Relaxed structures: amorphous As6Se74S20

A learned potential made each cell by melting and quenching, and DFT then relaxed it at 0 K.

A cell of the glass, with its volume free (6 As, 20 S and 74 Se atoms), relaxed in r2SCAN+rVV10:
100
Lattice="14.4356 0 0 0 14.4356 0 0 0 14.4356" pbc="T T T"
Se 5.304 2.739 0.211
Se 14.062 11.83 0.23
Se 4.28 9.275 0.342
Se 9.371 11.82 0.294
Se 5.089 12.977 0.387
S 6.51 6.426 0.487
Se 7.458 8.485 0.577
S 9.295 4.148 0.676
Se 3.416 1.313 0.787
Se 1.875 11.767 0.776
Se 10.796 7.385 1.507
S 2.218 2.959 1.606
Se 13.198 10.091 1.595
Se 12.711 3.475 1.779
S 3.346 6.219 2.152
S 9.719 10.65 2.173
Se 6.584 13.436 2.159
Se 13.124 1.233 2.524
Se 4.154 8.204 2.485
Se 1.15 6.33 2.668
Se 9.595 0.772 2.831
Se 12.224 6.836 3.31
Se 3.471 13.784 3.478
S 12.875 10.882 3.57
As 6.694 11.505 3.608
Se 10.804 11.858 3.619
Se 8.533 2.666 3.752
Se 7.813 6.844 3.758
S 11.526 0.954 3.949
Se 1.22 13.54 3.983
S 11.059 5.607 4.705
Se 1.11 7.503 4.682
Se 9.035 8.621 4.72
Se 2.889 10.299 5.027
Se 4.464 12.104 4.993
Se 7.911 12.666 5.118
Se 5.655 1.663 5.422
Se 3.411 4.824 5.412
Se 6.765 5.789 5.552
Se 4.646 6.842 5.601
S 7.872 1.982 5.721
S 0.957 2.328 5.713
S 13.509 3.135 5.658
Se 0.952 0.147 6.094
Se 12.412 8.474 6.146
As 10.337 7.201 6.191
As 1.399 5.732 6.365
Se 1.615 11.035 6.825
S 10.943 1.163 7.138
S 10.966 12.342 7.136
Se 7.142 10.602 7.172
Se 4.807 1.919 7.563
Se 13.146 3.943 7.681
Se 9.366 4.355 7.782
Se 2.319 7.156 8.046
Se 4.791 4.243 8.09
S 12.991 8.288 8.26
Se 6.498 8.662 8.465
As 11.052 2.919 8.621
Se 3.196 10.589 8.583
S 10.92 10.907 8.577
Se 6.306 12.337 8.595
As 11.068 13.983 8.689
Se 13.061 10.408 8.949
As 10.555 6.085 9.133
Se 13.46 13.68 9.145
Se 1.243 2.253 9.392
Se 7.961 1.059 9.625
Se 8.571 8.782 9.652
Se 0.909 6.5 9.823
Se 8.06 13.058 9.95
Se 3.662 13.977 10.054
Se 6.033 4.062 10.213
S 9.745 1.89 10.43
Se 1.909 9.844 10.356
Se 3.227 1.775 10.587
Se 11.68 4.604 10.608
S 8.986 6.845 10.594
Se 14.006 2.277 11.004
Se 5.672 6.203 10.976
Se 2.187 5.016 11.112
S 1.136 11.763 11.199
Se 13.497 14.403 11.344
Se 13.021 8.788 11.932
Se 2.898 12.795 11.95
Se 5.769 10.486 12.161
Se 10.882 9.541 12.35
Se 3.717 6.211 12.39
Se 7.568 9.09 12.734
Se 6.337 12.67 12.827
Se 6.371 1.738 12.855
S 11.033 11.603 13.325
Se 9.838 2.689 13.59
Se 7.759 5.177 13.71
Se 8.356 0.868 13.835
Se 13.689 7.41 13.78
Se 13.627 3.047 14.11
Se 11.793 6.116 14.226
S 2.277 9.796 14.157
Se 1.317 4.071 14.369

A cell of the glass, with its volume free (6 As, 20 S and 74 Se atoms), relaxed in r2SCAN+rVV10:
100
Lattice="14.4066 0 0 0 14.4066 0 0 0 14.4066" pbc="T T T"
Se 0.608 7.392 0.244
Se 6.369 4.652 0.324
Se 13.89 10.475 0.345
As 12.788 8.264 0.697
Se 8.868 2.108 0.837
Se 4.108 10.22 0.807
Se 12.042 11.79 0.921
Se 9.976 5.165 1.167
Se 0.598 13.686 1.233
S 6.377 13.521 1.332
Se 2.979 14.113 1.27
S 1.401 3.99 1.446
Se 9.159 7.331 1.645
Se 7.626 10.052 1.605
As 8.266 12.373 1.832
Se 12.101 5.397 2.049
Se 0.14 2.477 2.359
Se 10.255 1.188 2.554
Se 6.296 4.318 2.622
Se 5.503 9.965 2.653
S 1.328 10.116 3.147
Se 11.344 11.113 3.075
S 5.912 6.493 3.197
Se 0.742 6.735 3.417
S 3.333 13.471 3.358
Se 14.028 8.771 3.712
Se 9.288 6.842 3.951
Se 7.641 12.668 4.127
Se 11.592 6.559 4.16
Se 9.007 1.202 4.511
Se 13.7 3.204 4.452
S 4.385 6.568 4.479
S 3.418 0.627 4.627
Se 5.706 1.106 4.564
Se 2.824 9.72 4.685
Se 11.412 12.795 4.735
As 8.614 10.632 5.021
Se 9.305 3.463 5.337
Se 1.297 3.925 5.46
S 5.757 2.982 5.68
S 6.76 9.457 5.672
Se 0.851 6.192 5.766
S 13.121 12.401 6.131
Se 2.276 11.461 6.216
S 5.414 6.397 6.345
Se 14.276 14.231 6.345
Se 10.479 8.353 6.724
Se 4.273 12.528 6.765
Se 8.722 11.692 7.191
Se 8.997 2.869 7.535
Se 4.189 5.1 7.616
Se 6.478 0.185 7.676
Se 12.545 2.987 7.694
Se 9.903 6.272 7.666
As 6.517 2.577 7.813
As 7.119 9.99 7.836
Se 0.384 9.352 8.008
Se 13.2 0.806 8.247
Se 14.341 4.303 8.379
Se 11.327 9.808 8.38
Se 2.668 0.98 8.451
Se 5.137 11.189 8.511
Se 7.781 6.412 8.702
Se 3.817 6.933 9.204
S 13.042 8.67 9.177
As 1.674 10.862 9.376
Se 2.637 2.99 9.641
Se 10.35 13.906 9.561
S 0.294 12.67 9.694
Se 6.707 0.091 10.056
Se 8.346 12.851 10.309
Se 1.887 14.053 10.292
Se 13.826 4.827 10.688
S 0.59 6.641 10.783
Se 4.663 2.751 10.914
S 10.416 3.237 10.878
Se 8.142 5.973 10.966
Se 8.246 3.622 11.141
Se 2.772 6.097 11.069
Se 5.894 8.926 11.386
Se 12.133 11.361 11.37
Se 1.431 9.695 11.482
S 10.22 10.198 11.548
Se 11.547 13.639 11.545
Se 4.255 12.233 11.651
Se 6.242 11.098 12.266
S 11.27 3.856 12.629
Se 2.361 11.421 12.806
Se 14.195 1.95 12.998
Se 11.765 7.616 12.986
Se 3.864 2.473 13.098
S 5.777 7.852 13.328
S 10.144 9.124 13.264
Se 0.161 14.081 13.388
Se 8.88 0.464 13.588
Se 6.639 14.034 13.615
Se 11.941 2.162 13.843
Se 4.156 4.625 13.968
Se 0.442 5.095 14.146
S 3.993 8.204 14.218

A cell of the glass, with its volume free (6 As, 20 S and 74 Se atoms), relaxed in r2SCAN+rVV10:
100
Lattice="14.4188 0 0 0 14.4188 0 0 0 14.4188" pbc="T T T"
Se 4.18 12.09 0.02
Se 8.754 0.968 0.072
Se 4.286 1.332 0.289
S 1.656 9.403 0.368
Se 10.652 6.993 0.586
S 5.836 8.875 0.84
Se 0.823 11.468 0.771
Se 6.019 13.219 0.776
Se 13.07 0.052 0.858
Se 0.184 3.441 0.874
As 9.494 10.502 0.939
S 11.712 10.842 1.221
Se 0.688 1.074 1.304
Se 12.419 3.63 1.624
Se 5.378 6.866 1.566
Se 7.367 5.665 1.775
Se 2.613 12.48 1.835
S 9.607 1.596 1.989
Se 4.814 2.716 2.146
Se 2.295 8.507 2.222
S 6.808 11.846 2.441
S 8.798 12.161 2.369
As 11.445 6.887 2.868
Se 0.46 7.059 2.874
Se 12.492 13.658 3.015
Se 12.172 10.107 3.329
Se 8.118 0.808 3.453
Se 1.69 5.231 3.585
Se 3.528 1.754 3.825
S 10.04 5.346 3.792
S 10.506 8.762 3.782
Se 8.074 6.265 4.007
Se 4.996 14.217 4.183
Se 12.187 1.072 4.4
As 0.056 1.874 4.724
Se 7.871 2.799 4.727
Se 1.342 14.248 4.929
S 4.891 5.606 4.967
Se 4.951 9.822 5.246
Se 10.134 12.184 5.182
Se 2.886 6.461 5.285
Se 12.735 5.967 5.925
Se 3.51 11.504 6.028
Se 8.085 12.964 6.054
Se 14.262 9.239 6.219
S 4.705 13.384 6.181
S 11.612 12.75 6.68
S 14.397 7.133 6.844
Se 0.645 13.238 6.913
Se 8.058 2.339 6.992
Se 13.986 2.394 7.018
Se 5.503 4.901 6.965
S 0.948 4.132 7.174
Se 5.888 8.88 7.186
S 7.962 9.609 7.246
Se 4.37 2.905 7.42
S 11.49 5.17 7.551
As 10.069 6.949 7.73
Se 10.274 2.057 7.825
Se 8.021 11.665 8.03
Se 11.502 11.011 8.112
Se 13.769 10.411 8.2
As 2.071 14.417 8.503
Se 2.495 3.648 8.655
S 8.48 5.919 8.934
Se 2.975 7.165 8.898
Se 10.061 14.411 8.91
Se 2.896 9.47 9.351
Se 11.253 8.15 9.529
S 4.541 12.512 9.844
Se 0.234 0.908 9.891
Se 6.678 1.026 9.973
S 2.529 12.73 9.958
Se 4.761 6.504 10.311
Se 8.844 0.571 10.841
Se 12.89 12.613 10.846
Se 12.247 3.093 10.936
As 8.541 7.222 10.863
Se 0.037 3.942 11.166
Se 10.823 6.745 11.335
Se 5.336 14.068 11.273
Se 14.337 9.118 11.383
S 14.2 6.067 11.616
Se 2.231 9.487 11.603
Se 4.118 3.408 11.69
Se 8.543 3.7 11.827
Se 8.844 10.356 11.818
Se 0.051 14.123 11.859
Se 6.475 10.478 12.008
Se 3.68 5.715 12.206
Se 12.984 10.804 12.299
Se 7.474 5.766 12.429
S 11.809 2.136 12.84
Se 5.683 8.54 12.996
Se 2.734 2.334 13.227
Se 7.273 2.465 13.406
Se 9.583 11.915 13.394
Se 14.322 6.315 13.859
Se 11.138 3.901 14.047
Se 12.721 7.939 14.331

A cell of the glass, with its volume free (6 As, 20 S and 74 Se atoms), relaxed in r2SCAN+rVV10:
100
Lattice="14.5059 0 0 0 14.5059 0 0 0 14.5059" pbc="T T T"
Se 10.846 9.35 0.22
Se 13.254 9.178 0.292
Se 13.957 12.481 0.349
Se 2.415 9.025 0.402
S 10.507 11.521 0.46
S 1.629 12.812 0.472
Se 9.731 1.869 0.577
Se 13.368 1.097 0.679
Se 1.303 7.05 0.69
Se 2.592 3.633 0.942
Se 6.826 14.112 0.916
As 7.82 4.807 1.01
Se 11.277 0.357 1.531
Se 13.493 3.307 1.489
Se 6.383 9.489 1.593
Se 3.023 5.776 1.789
S 6.305 3.326 1.939
Se 10.118 3.537 2.156
Se 5.384 12.972 2.315
Se 9.646 11.969 2.442
Se 5.998 7.392 2.503
Se 3.528 14.301 2.984
Se 13.544 6.42 3.063
Se 9.618 6.638 3.438
Se 12.955 13.312 3.626
Se 10.648 8.718 3.728
Se 2.806 11.13 3.672
Se 7.791 1.047 3.901
Se 5.552 4.162 3.906
Se 2.831 8.712 3.87
Se 11.411 11.591 3.965
S 3.687 3.04 4.222
S 8.743 3.32 4.231
Se 7.478 7.055 4.32
As 14.033 8.426 4.413
Se 11.684 0.549 4.597
Se 12.895 5.006 4.792
Se 4.125 0.99 4.92
Se 0.373 1.947 5.001
S 7.652 10.712 5.331
Se 0.511 4.237 5.485
Se 1.533 11.729 5.488
Se 11.956 8.49 5.665
Se 8.626 0.141 5.798
Se 10.016 3.181 5.86
As 2.641 8.58 6.232
S 6.429 12.027 6.229
Se 4.138 6.671 6.28
Se 0.479 7.436 6.37
S 12.193 0.081 6.703
As 9.072 9.858 6.955
As 13.769 1.686 7.121
Se 3.13 12.401 7.198
Se 4.808 10.828 7.327
Se 6.907 0.424 7.482
Se 8.249 6.521 7.549
Se 7.041 2.667 8.017
S 3.212 5.626 7.988
Se 2.512 1.832 8.112
Se 0.846 0.218 8.263
Se 7.479 8.615 8.278
S 9.217 11.71 8.262
Se 13.662 9.893 8.557
Se 10.126 6.147 8.886
S 10.624 2.763 9.164
Se 13.734 5.191 9.159
Se 11.5 0.76 9.606
S 12.519 11.485 9.595
Se 3.487 6.79 9.849
Se 8.524 2.797 9.853
Se 10.425 10.859 9.913
Se 2.197 3.211 10.049
Se 0.312 8.676 10.225
S 0.043 3.458 10.275
Se 5.637 6.158 10.595
S 3.05 13.31 10.698
Se 13.444 6.87 10.804
S 2.783 11.287 10.864
Se 9.099 5.682 10.962
S 5.409 3.985 11.078
Se 6.131 10.399 11.244
Se 8.758 13.695 11.359
Se 1.325 14.278 11.708
Se 11.953 0.937 11.872
Se 7.047 0.754 12.009
Se 9.906 7.553 12.211
As 4.207 10.886 12.608
S 10.366 13.986 12.753
Se 3.717 8.573 12.939
S 4.98 3.684 13.017
Se 11.73 4.461 12.974
Se 7.727 10.647 12.956
Se 2.681 3.684 13.143
Se 5.64 14.005 13.321
S 13.782 10.79 13.426
S 7.906 3.851 13.651
Se 2.003 0.222 13.891
Se 13.844 4.423 13.954
Se 10.684 6.278 14.068
Se 7.703 8.683 14.208

A cell of the glass, with its volume free (6 As, 20 S and 74 Se atoms), relaxed in r2SCAN+rVV10:
100
Lattice="14.529 0 0 0 14.529 0 0 0 14.529" pbc="T T T"
S 9.605 8.321 0.035
As 5.938 5.051 0.084
Se 0.757 9.048 0.062
As 6.808 1.955 0.238
Se 2.134 5.514 0.153
Se 3.042 9.577 0.402
Se 10.25 12.184 0.455
Se 4.719 3.057 0.725
Se 8.005 3.994 0.746
As 13.446 1.587 0.862
Se 2.323 0.227 1.143
Se 11.962 6.134 1.514
Se 13.704 11.623 1.452
S 11.483 3.979 1.669
S 9.98 7.178 1.667
S 12.256 9.967 1.759
S 11.858 0.383 1.951
Se 8.63 11.823 2.12
Se 1.107 5.578 2.245
Se 3.697 8.189 2.183
Se 2.679 12.657 2.269
Se 13.186 13.426 2.898
S 8.669 0.735 3.388
Se 5.416 14.288 3.447
S 5.937 4.984 3.537
Se 4.092 1.704 3.627
Se 2.407 4.535 3.904
Se 12.445 9.313 3.86
Se 3.677 9.788 3.907
Se 5.783 10.798 3.95
Se 9.836 11.986 4.134
Se 9.694 2.334 4.446
Se 4.145 5.98 4.536
Se 2.248 12.931 4.569
S 7.188 0.039 4.685
Se 10.244 9.767 4.677
Se 7.543 5.499 4.897
Se 0.399 11.517 5.043
S 11.544 4.912 5.333
Se 11.267 0.789 5.493
Se 6.94 9.613 5.597
Se 3.014 1.291 5.706
Se 13.373 3.746 5.678
Se 1.556 8.147 5.682
Se 14.015 7.189 5.976
Se 13.277 12.752 6.173
Se 7.674 3.864 6.621
Se 3.928 3.002 7.01
Se 12.362 2.091 7.059
Se 2.088 4.44 7.323
Se 8.339 12.92 7.276
Se 11.149 5.449 7.51
S 8.542 7.619 7.453
S 1.458 9.484 7.487
S 10.589 7.551 7.605
Se 5.874 10.397 7.559
Se 2.664 13.331 8.074
Se 6.386 4.889 8.293
Se 4.787 8.447 8.275
S 13.712 12.402 8.299
Se 14.128 6.708 8.38
Se 9.766 11.571 8.546
Se 8.197 0.316 8.655
Se 5.914 0.81 8.811
Se 1.626 7.812 8.908
Se 0.577 13.99 8.953
As 1.478 2.988 9.136
As 7.919 6.442 9.313
Se 13.86 3.859 9.796
Se 3.978 12.499 9.814
Se 12.236 9.728 9.924
Se 6.008 7.681 10.132
S 8.453 10.705 10.116
S 11.784 0.977 10.391
S 2.917 4.06 10.527
S 4.957 14.369 10.546
Se 9.779 4.055 10.564
Se 13.555 1.958 11.246
Se 10.802 8.436 11.165
Se 9.998 1.87 11.374
Se 0.829 10.713 11.391
Se 13.094 11.243 11.555
Se 12.145 6.541 11.853
Se 5.651 10.124 12.121
Se 9.266 11.341 12.075
Se 6.05 4.554 12.237
Se 6.698 2.284 12.344
Se 2.595 2.741 12.262
S 10.449 5.274 12.334
Se 0.896 8.544 12.316
As 8.135 13.481 12.34
S 4.926 11.89 13.203
Se 7.996 7.369 13.291
Se 0.932 3.833 13.466
Se 1.474 14.197 13.595
Se 13.625 14.405 13.68
Se 5.922 8.394 13.759
Se 9.725 14.259 14.004
Se 6.587 12.977 14.163
S 11.863 2.951 14.437

A cell of the glass, with its volume free (6 As, 20 S and 74 Se atoms), relaxed in r2SCAN+rVV10:
100
Lattice="14.455 0 0 0 14.455 0 0 0 14.455" pbc="T T T"
As 11.585 2.623 0.16
Se 10.834 4.933 0.261
Se 3.076 12.275 0.416
Se 13.339 12.177 0.488
Se 4.942 8.346 0.824
Se 7.312 13.053 1.001
Se 8.821 4.704 1.459
Se 11.397 12.225 1.743
Se 3.848 1.952 1.877
Se 13.981 8.887 2.017
Se 1.717 2.534 2.205
S 8.717 14.287 2.152
Se 11.508 1.844 2.445
Se 0.92 7.062 2.359
Se 11.955 7.662 2.416
S 5.172 3.587 2.982
Se 3.917 5.299 3.144
S 7.765 7.878 3.057
Se 7.616 1.455 3.2
As 9.151 9.699 3.193
Se 12.939 3.593 3.309
Se 8.989 6.044 3.373
Se 7.096 11.007 3.469
Se 1.696 12.166 3.527
Se 3.672 10.967 3.747
Se 12.175 12.902 3.868
Se 1.024 1.342 4.318
Se 14.371 6.209 4.415
S 12.524 7.42 4.523
Se 2.626 14.218 4.491
S 12.692 11.008 4.875
Se 2.919 5.099 5.306
Se 7.915 0.858 5.423
Se 9.668 9.026 5.462
Se 12.623 3.354 5.59
As 2.496 8.335 5.571
Se 7.295 11.651 5.767
Se 6.237 13.695 5.825
Se 10.754 4.82 5.926
Se 3.838 10.269 6.011
S 3.94 6.764 6.314
Se 11.116 10.688 6.358
Se 4.5 1.738 6.714
S 13.851 13.418 7.093
S 0.871 8.156 7.182
Se 9.361 3.588 7.288
Se 7.086 8.748 7.506
S 0.723 11.909 7.463
S 3.021 0.422 7.866
Se 4.319 3.704 7.898
Se 12.034 7.046 8.285
S 0.772 4.819 8.45
Se 14.252 0.592 8.54
Se 8.856 7.912 8.712
S 5.29 8.691 8.859
S 10.874 0.383 9.117
Se 8.005 12.398 9.074
Se 1.582 8.167 9.228
S 12.278 3.572 9.29
S 4.915 10.65 9.333
Se 14.436 10.999 9.331
Se 7.576 0.246 9.4
Se 10.172 4.211 9.448
Se 7.128 5.332 9.492
Se 5.85 3.34 9.694
As 13.404 5.522 9.663
Se 2.275 5.86 9.653
Se 10.273 10.025 9.721
Se 3.455 0.747 9.942
As 12.143 8.571 10.154
Se 12.775 0.081 10.286
Se 6.569 11.352 10.614
S 1.566 11.811 10.706
Se 1.773 2.323 10.806
As 9.499 0.26 10.895
Se 6.275 6.574 11.317
Se 11.482 11.476 11.46
Se 11.094 7.136 11.848
Se 9.522 2.48 11.869
Se 2.411 10.135 11.907
S 13.645 4.668 12.445
Se 4.171 3.985 12.612
Se 0.503 14.124 12.648
Se 4.037 12.667 12.714
S 1.827 1.471 12.805
Se 9.796 11.839 13.016
Se 8.191 8.73 13.088
Se 7.322 5.69 13.195
Se 5.026 0.278 13.258
Se 6.308 3.506 13.369
S 7.108 14.051 13.438
Se 14.347 6.341 13.461
Se 12.466 7.959 13.498
Se 6.062 9.651 13.695
Se 9.483 1.576 14.075
Se 3.138 7.396 14.082
Se 1.631 10.506 14.074
S 9.609 9.971 14.227
Se 13.399 0.074 14.385
Se 3.138 5.04 14.42
